Relaxed surfaces of CsBe4B3O9 (Pnma)

Miller indices refer to the conventional cell with roughly a = 8.5 Å, b = 13.5 Å, c = 6.5 Å. A slab's termination, or an adsorbate's site, needn't be the most stable one. Unless it was free, the lattice is the bulk crystal's, which may come from another functional.

A (100) slab (24 B, 32 Be, 8 Cs and 72 O atoms), relaxed in r2SCAN:
136
Lattice="6.4604 0 0 0 13.3715 0 0 0 34.5647" pbc="T T F"
Cs 4.413 3.343 8.156
O 0.842 2.161 8.708
O 0.842 4.525 8.708
B 1.183 3.343 9.273
O 5.452 0.39 9.375
O 5.452 6.296 9.375
Be 0.355 0.996 9.547
Be 0.355 5.689 9.547
B 4.502 0.386 10.34
B 4.502 6.3 10.34
O 1.841 3.343 10.524
O 3.73 1.449 10.622
O 3.73 5.236 10.622
O 1.18 0.748 10.876
O 1.18 5.937 10.876
O 4.393 7.495 11.112
Be 5.55 8.529 11.118
Be 5.55 11.528 11.118
O 4.393 12.562 11.112
Be 2.337 1.914 11.154
Be 2.337 4.771 11.154
O 0.523 8.201 11.359
O 0.523 11.857 11.359
O 5.054 10.029 11.483
B 1.269 7.108 11.609
B 1.269 12.949 11.609
Cs 5.438 3.343 12.35
Be 3.765 7.46 12.577
Be 3.765 12.597 12.577
O 2.184 7.13 12.652
B 4.411 10.029 12.718
O 2.184 12.927 12.652
O 2.309 2.164 12.839
O 2.309 4.522 12.839
O 4.138 8.85 13.338
O 4.138 11.207 13.338
O 4.257 0.445 13.542
B 2.025 3.343 13.468
O 4.257 6.241 13.542
Be 2.653 0.8 13.613
Be 2.653 5.886 13.613
Cs 1.075 10.029 13.778
B 5.222 0.418 14.543
B 5.222 6.268 14.543
O 1.459 3.343 14.724
O 5.981 1.491 14.793
O 5.981 5.194 14.793
Be 4.161 8.584 14.999
Be 4.161 11.473 14.999
O 2.073 0.776 15.103
O 2.073 5.91 15.103
O 5.32 7.462 15.266
O 5.32 12.595 15.266
Be 0.92 1.909 15.384
Be 0.92 4.777 15.384
O 2.765 8.167 15.586
O 4.699 10.029 15.643
O 2.765 11.89 15.586
B 1.997 7.096 15.834
B 1.997 12.961 15.834
Cs 4.244 3.343 16.565
O 1.041 7.132 16.846
Be 5.898 7.471 16.757
Be 5.898 12.586 16.757
O 1.041 12.925 16.846
B 5.268 10.029 16.893
O 0.909 2.166 17.038
O 0.909 4.52 17.038
O 5.551 8.851 17.526
O 5.551 11.206 17.526
O 5.42 0.447 17.719
B 1.193 3.343 17.671
O 5.42 6.239 17.719
Be 0.562 0.785 17.808
Be 0.562 5.901 17.808
Cs 2.216 10.029 18
B 4.463 0.411 18.73
B 4.463 6.275 18.73
O 1.762 3.343 18.922
O 3.696 1.481 18.978
O 3.696 5.204 18.978
Be 5.54 8.594 19.181
Be 5.54 11.463 19.181
O 1.141 0.776 19.298
O 1.141 5.909 19.298
O 4.388 7.461 19.462
O 4.388 12.596 19.462
Be 2.299 1.898 19.566
Be 2.299 4.787 19.566
O 0.48 8.177 19.772
O 5.001 10.029 19.841
O 0.48 11.88 19.772
B 1.238 7.104 20.021
B 1.238 12.954 20.021
Cs 5.385 3.343 20.787
O 2.203 7.13 21.023
Be 3.807 7.485 20.951
Be 3.807 12.572 20.951
O 2.203 12.927 21.023
B 4.435 10.029 21.097
O 2.322 2.164 21.226
O 2.322 4.521 21.226
O 4.151 8.85 21.726
O 4.151 11.207 21.726
B 2.05 3.343 21.847
O 4.276 0.444 21.913
O 4.276 6.242 21.913
Be 2.695 0.774 21.988
Be 2.695 5.912 21.988
Cs 1.022 10.029 22.215
B 5.192 0.423 22.956
B 5.192 6.263 22.956
O 1.406 3.343 23.082
O 5.938 1.515 23.206
O 5.938 5.171 23.206
Be 0.91 1.843 23.447
Be 0.91 4.843 23.447
Be 4.123 8.6 23.411
Be 4.123 11.457 23.411
O 2.067 0.809 23.453
O 2.067 5.876 23.453
O 5.281 7.434 23.689
O 5.281 12.623 23.689
O 2.731 8.135 23.943
O 2.731 11.922 23.943
O 4.62 10.029 24.04
B 1.958 7.071 24.225
B 1.958 12.986 24.225
Be 6.106 7.682 25.018
Be 6.106 12.375 25.018
O 1.009 7.076 25.19
O 1.009 12.981 25.19
B 5.277 10.029 25.292
O 5.618 8.847 25.857
O 5.618 11.211 25.857
Cs 2.048 10.029 26.409

A (001) slab (24 B, 32 Be, 8 Cs and 72 O atoms), relaxed in r2SCAN:
136
Lattice="8.3861 0 0 0 13.3715 0 0 0 28.3577" pbc="T T F"
O 6.736 1.467 8.147
O 6.736 5.219 8.147
Cs 0.513 3.343 8.369
Be 4.723 7.366 8.651
O 3.987 8.838 8.667
O 3.987 11.219 8.667
Be 4.723 12.691 8.651
O 3.777 0.455 8.817
O 3.777 6.231 8.817
B 6.967 0.463 8.924
B 6.967 6.222 8.924
O 6.215 7.462 8.877
B 4.674 10.029 8.907
O 6.215 12.595 8.877
Be 2.507 8.691 9.106
Be 2.507 11.366 9.106
Cs 4.777 3.343 9.181
O 1.708 10.029 9.268
O 5.878 10.029 9.484
B 2.738 0.48 9.687
B 2.738 6.206 9.687
O 1.988 7.445 9.763
B 0.372 10.029 9.765
O 1.988 12.612 9.763
O 7.949 0.425 9.943
O 7.949 6.26 9.943
Be 6.531 8.565 10.018
O 8.169 8.849 10.018
O 8.169 11.208 10.018
Be 6.531 11.493 10.018
O 2.388 1.522 10.424
O 2.388 5.163 10.424
Be 0.505 7.44 10.393
Be 0.505 12.617 10.393
O 5.898 8.187 11.414
O 5.898 11.87 11.414
Be 7.858 0.789 11.514
Be 7.858 5.897 11.514
Be 1.867 1.923 11.844
Be 1.867 4.763 11.844
O 0.227 2.163 11.892
O 0.227 4.523 11.892
O 0.45 7.156 11.992
O 0.45 12.902 11.992
O 6.384 0.748 12.122
B 7.974 3.343 12.144
O 6.384 5.937 12.122
B 5.655 7.114 12.193
Cs 3.611 10.029 12.186
B 5.655 12.943 12.193
O 2.545 3.343 12.384
O 6.725 3.343 12.71
B 3.805 3.343 12.914
B 1.47 7.111 12.938
B 1.47 12.947 12.938
O 2.193 0.767 12.993
O 2.193 5.919 12.993
O 4.64 7.155 13.148
O 4.64 12.902 13.148
Be 6.077 1.906 13.233
O 4.431 2.163 13.229
O 4.431 4.522 13.229
Be 6.077 4.78 13.233
Cs 7.703 10.029 13.207
Be 3.67 0.783 13.589
Be 3.67 5.903 13.589
O 1.736 8.18 13.702
O 1.736 11.877 13.702
O 6.65 1.494 14.656
O 6.65 5.191 14.656
Be 4.716 7.468 14.769
Be 4.716 12.589 14.769
Be 2.309 8.591 15.125
O 3.955 8.849 15.129
O 3.955 11.208 15.129
Be 2.309 11.466 15.125
O 3.746 0.47 15.21
Cs 0.683 3.343 15.15
O 3.746 6.216 15.21
B 6.916 0.425 15.42
B 6.916 6.261 15.42
O 6.193 7.452 15.365
B 4.581 10.029 15.443
O 6.193 12.605 15.365
O 1.661 10.029 15.648
O 5.841 10.029 15.974
B 2.731 0.429 16.165
Cs 4.775 3.343 16.172
B 2.731 6.257 16.165
O 2.002 7.434 16.236
B 0.412 10.029 16.214
O 2.002 12.623 16.236
O 7.936 0.47 16.366
O 7.936 6.216 16.366
Be 6.519 8.609 16.514
O 8.159 8.849 16.466
O 8.159 11.209 16.466
Be 6.519 11.449 16.514
Be 0.529 7.475 16.843
Be 0.529 12.583 16.843
O 2.488 1.502 16.943
O 2.488 5.184 16.943
O 5.998 8.208 17.933
O 5.998 11.849 17.933
Be 7.881 0.754 17.965
Be 7.881 5.932 17.965
Be 1.856 1.879 18.34
O 0.217 2.164 18.34
O 0.217 4.522 18.34
Be 1.856 4.807 18.34
O 0.437 7.111 18.415
O 0.437 12.946 18.415
O 6.398 0.759 18.595
B 8.014 3.343 18.593
O 6.398 5.926 18.595
B 5.648 7.166 18.671
B 5.648 12.891 18.671
O 2.508 3.343 18.874
O 6.679 3.343 19.09
Cs 3.609 10.029 19.177
Be 5.879 2.005 19.252
Be 5.879 4.681 19.252
B 1.419 7.149 19.434
B 1.419 12.908 19.434
O 2.171 0.777 19.48
B 3.712 3.343 19.45
O 2.171 5.909 19.48
O 4.609 7.141 19.54
O 4.609 12.917 19.54
Be 3.663 0.681 19.707
O 4.399 2.152 19.69
O 4.399 4.533 19.69
Be 3.663 6.005 19.707
Cs 7.873 10.029 19.989
O 1.65 8.153 20.211
O 1.65 11.905 20.211

A (011) slab (24 B, 32 Be, 8 Cs and 72 O atoms), relaxed in r2SCAN:
136
Lattice="8.3861 0 0 0 14.8503 0 0 0 28.4603" pbc="T T F"
Cs 4.738 2.428 8.331
O 6.606 4.352 8.266
Cs 7.841 9.853 8.331
O 5.973 11.777 8.266
B 6.931 5.014 9.321
O 3.798 5.088 9.255
B 5.648 12.439 9.321
O 0.395 12.513 9.255
Be 4.722 6.211 9.585
Be 7.857 13.637 9.585
O 6.234 6.226 9.756
O 6.345 13.651 9.756
B 2.744 4.712 10.02
B 1.449 12.137 10.02
O 0.209 0.071 10.243
O 3.984 7.496 10.243
O 2.439 3.44 10.265
O 7.936 4.67 10.254
O 1.755 10.865 10.265
O 4.644 12.095 10.254
O 1.981 5.794 10.596
Be 2.495 7.223 10.56
O 2.212 13.219 10.596
Be 1.698 14.648 10.56
B 7.933 1.089 10.949
B 4.646 8.515 10.949
O 2.512 0.934 11.218
O 0.213 2.234 11.229
Be 0.494 5.544 11.152
O 1.681 8.36 11.218
O 3.98 9.659 11.229
Be 3.699 12.969 11.152
Be 1.839 2.505 11.332
Be 6.528 6.73 11.273
Be 2.354 9.93 11.332
Be 6.051 14.155 11.273
O 6.688 0.848 11.429
O 5.891 8.273 11.429
Be 7.842 3.66 11.48
O 8.16 6.966 11.456
Be 4.737 11.085 11.48
O 4.419 14.391 11.456
B 3.804 0.729 11.692
B 0.389 8.154 11.692
O 6.368 3.429 12.051
O 6.211 10.854 12.051
O 4.41 1.686 12.436
O 5.861 5.765 12.356
O 8.169 9.111 12.436
O 6.718 13.19 12.356
O 0.442 4.565 12.479
O 3.751 11.99 12.479
Be 6.061 1.914 12.555
B 5.626 4.465 12.607
Be 6.519 9.339 12.555
B 6.953 11.89 12.607
O 2.155 2.994 12.88
O 2.038 10.419 12.88
B 1.454 4.121 13.319
B 2.739 11.546 13.319
Be 3.651 2.762 13.381
Be 0.542 10.188 13.381
O 4.616 4.084 13.494
O 7.963 11.509 13.494
Cs 3.551 7.22 13.817
Cs 0.642 14.646 13.817
O 6.645 1.648 14.002
O 5.934 9.073 14.002
O 1.741 4.771 14.458
O 2.452 12.196 14.458
Cs 7.745 6.624 14.643
Cs 4.835 14.049 14.643
O 3.77 2.335 14.967
O 0.423 9.76 14.967
B 6.932 2.298 15.141
Be 4.735 3.656 15.08
B 5.647 9.724 15.141
Be 7.844 11.082 15.08
O 6.231 3.425 15.58
O 6.348 10.85 15.58
B 2.76 1.954 15.854
Be 2.326 4.505 15.905
B 1.433 9.379 15.854
Be 1.868 11.93 15.905
O 7.944 1.854 15.982
O 3.976 4.733 16.024
O 4.635 9.279 15.982
O 0.217 12.158 16.024
O 2.525 0.654 16.105
O 1.668 8.079 16.105
O 2.018 2.99 16.409
O 2.175 10.416 16.409
B 4.582 5.69 16.768
B 7.997 13.115 16.768
Be 0.544 2.759 16.98
O 1.698 5.571 17.031
O 3.967 6.878 17.004
Be 3.649 10.184 16.98
O 2.495 12.996 17.031
O 0.226 14.303 17.004
Be 6.547 3.914 17.128
Be 6.032 11.339 17.128
O 8.173 4.185 17.232
O 5.874 5.484 17.242
Be 2.335 7.114 17.187
O 4.406 11.611 17.232
O 6.705 12.91 17.242
Be 1.858 14.539 17.187
Be 7.892 0.875 17.308
Be 4.687 8.301 17.308
B 0.453 5.33 17.512
B 3.74 12.755 17.512
O 6.405 0.625 17.865
Be 6.688 6.622 17.9
O 6.174 8.05 17.865
Be 5.892 14.047 17.9
O 0.451 1.749 18.207
O 5.948 2.979 18.195
O 8.177 6.348 18.217
O 3.742 9.174 18.207
O 6.632 10.404 18.195
O 4.402 13.773 18.217
B 5.642 1.707 18.44
B 6.937 9.133 18.44
O 2.152 0.193 18.705
O 2.041 7.618 18.705
Be 3.664 0.208 18.875
Be 0.529 7.633 18.875
B 1.455 1.405 19.139
B 2.738 8.83 19.139
O 4.588 1.331 19.206
O 7.991 8.756 19.206
Cs 3.648 3.991 20.129
Cs 0.545 11.416 20.129
O 1.78 2.067 20.194
O 2.413 9.492 20.194

A (110) slab (24 B, 32 Be, 8 Cs and 72 O atoms), relaxed in r2SCAN:
136
Lattice="6.4604 0 0 0 15.7836 0 0 0 30.5289" pbc="T T F"
O 4.165 5.34 8.286
O 5.137 0.618 8.614
O 5.86 6.851 8.849
Cs 4.215 9.34 8.847
O 5.428 12.101 8.795
Be 2.958 5.078 9.046
Be 5.586 15.006 9.008
B 5.151 5.733 9.12
O 0.845 10.29 9.146
Be 0.349 11.75 9.244
O 1.793 6.07 9.345
Be 0.734 7.204 9.344
O 0.598 14.759 9.283
O 4.334 2.687 9.494
B 4.532 1.357 9.563
B 4.515 12.69 9.622
O 4.478 14.089 9.657
Cs 1.22 1.763 9.985
O 1.175 12.647 10.229
B 1.302 14.034 10.155
B 1.228 9.678 10.275
O 5.331 5.028 10.356
O 1.053 8.302 10.399
O 3.71 11.94 10.406
Be 4.348 3.712 10.632
O 2.756 4.471 10.568
B 1.85 5.498 10.635
O 4.135 0.704 10.765
Be 3.803 14.928 10.841
O 2.198 14.625 11.034
Be 2.327 11.887 11.113
O 1.794 10.332 11.344
O 1.087 5.963 11.641
Be 5.848 5.728 11.691
Be 0.622 7.598 11.809
O 5.497 7.293 11.873
O 4.667 2.988 12.082
Be 4.109 1.38 12.246
O 3.76 8.851 12.34
O 4.237 14.395 12.347
Be 2.632 14.154 12.537
Be 2.353 9.498 12.647
O 2.286 12.577 12.643
B 4.514 7.821 12.722
O 2.674 1.373 12.93
Cs 5.434 11.389 12.86
O 1.225 8.358 13.03
O 5.514 4.973 13.062
O 5.221 0.592 13.189
B 5.232 3.632 13.151
B 5.171 14.982 13.193
B 1.937 0.598 13.735
B 2.018 11.931 13.814
O 2.024 14.985 13.764
O 2.301 10.595 13.913
O 4.41 7.2 13.969
O 5.946 14.221 13.987
Cs 2.192 4.124 14.091
O 5.5 2.98 14.321
Be 5.541 6.067 14.338
B 1.269 7.749 14.285
Be 5.854 1.393 14.412
O 1.009 1.158 14.613
O 0.498 6.706 14.616
Be 0.912 14.186 14.659
O 1.464 12.611 14.872
Be 3.814 7.976 15.232
O 2.201 8.277 15.167
Be 2.647 9.846 15.296
O 4.26 9.546 15.362
O 4.997 5.212 15.657
O 5.451 0.881 15.916
Be 5.548 3.636 15.87
O 5.963 11.116 15.913
Be 0.606 0.646 16.117
B 5.191 10.073 16.244
Be 0.92 11.756 16.191
O 0.96 14.843 16.208
Cs 4.268 13.699 16.438
O 0.514 3.602 16.542
O 4.159 7.228 16.616
O 2.051 10.623 16.56
B 4.442 5.892 16.715
B 4.523 1.441 16.794
O 4.436 2.838 16.765
O 1.239 1.447 17.34
B 1.29 2.84 17.336
B 1.228 14.19 17.378
O 5.235 9.464 17.499
O 0.946 12.849 17.467
O 3.787 0.666 17.599
Cs 1.026 6.434 17.669
B 1.946 10.001 17.807
O 4.174 5.246 17.886
Be 4.107 8.325 17.882
Be 3.829 3.669 17.992
O 2.223 3.428 18.182
O 2.701 8.971 18.189
Be 2.351 0.659 18.283
O 1.794 14.834 18.447
Be 5.839 10.224 18.72
O 0.964 10.53 18.656
Be 0.613 12.095 18.838
O 5.373 11.86 18.888
O 4.666 7.49 19.185
Be 4.134 5.935 19.416
O 4.262 3.198 19.495
Be 2.657 2.895 19.688
O 2.325 1.335 19.764
B 4.61 12.324 19.894
Be 2.112 14.111 19.897
O 3.704 13.351 19.961
O 2.751 5.882 20.123
O 5.407 9.52 20.13
O 1.13 12.795 20.173
O 5.285 5.175 20.3
B 5.232 8.145 20.254
B 5.159 3.789 20.374
Cs 5.24 0.276 20.544
O 1.982 3.733 20.872
B 1.945 5.133 20.907
B 1.928 0.682 20.965
O 2.126 15.136 21.034
O 5.862 3.064 21.245
Be 5.727 10.618 21.185
O 4.667 11.753 21.183
Be 6.111 6.073 21.285
O 5.615 7.532 21.383
B 1.309 12.09 21.409
Be 0.874 2.817 21.521
Be 3.502 12.745 21.483
O 1.032 5.721 21.733
Cs 2.245 8.483 21.682
O 0.6 10.972 21.68
O 1.324 1.421 21.915
O 2.296 12.483 22.243
